Relaxed surfaces of Ni2In (P63/mmc)

Miller indices refer to the conventional cell with roughly a = 4.2 Å, c = 5.1 Å. A slab's termination, or an adsorbate's site, needn't be the most stable one. Unless it was free, the lattice is the bulk crystal's, which may come from another functional.

A (11-20) slab (10 In and 20 Ni atoms), relaxed in r2SCAN with the first 6 atoms held:
30
Lattice="5.1874 0 0 0 7.383 0 0 0 22.8651" pbc="T T F"
Ni 0 0 11.433
Ni 2.594 0 11.433
Ni 1.297 2.461 11.433
In 3.891 2.461 11.433
In 1.297 4.922 11.433
Ni 3.891 4.922 11.433
In 3.891 2.407 6.794
In 1.297 4.976 6.794
Ni 1.297 2.41 7.28
Ni 3.891 4.973 7.28
Ni 0 0 7.377
Ni 2.594 0 7.377
Ni 3.891 1.434 9.111
Ni 1.297 5.948 9.111
Ni 0 3.691 9.23
Ni 2.594 3.691 9.23
In 1.297 1.125 9.387
In 3.891 6.258 9.387
In 1.297 1.125 13.478
In 3.891 6.258 13.478
Ni 0 3.691 13.635
Ni 2.594 3.691 13.635
Ni 3.891 1.434 13.755
Ni 1.297 5.948 13.755
Ni 0 0 15.489
Ni 2.594 0 15.489
Ni 1.297 2.41 15.585
Ni 3.891 4.973 15.585
In 3.891 2.407 16.071
In 1.297 4.976 16.071
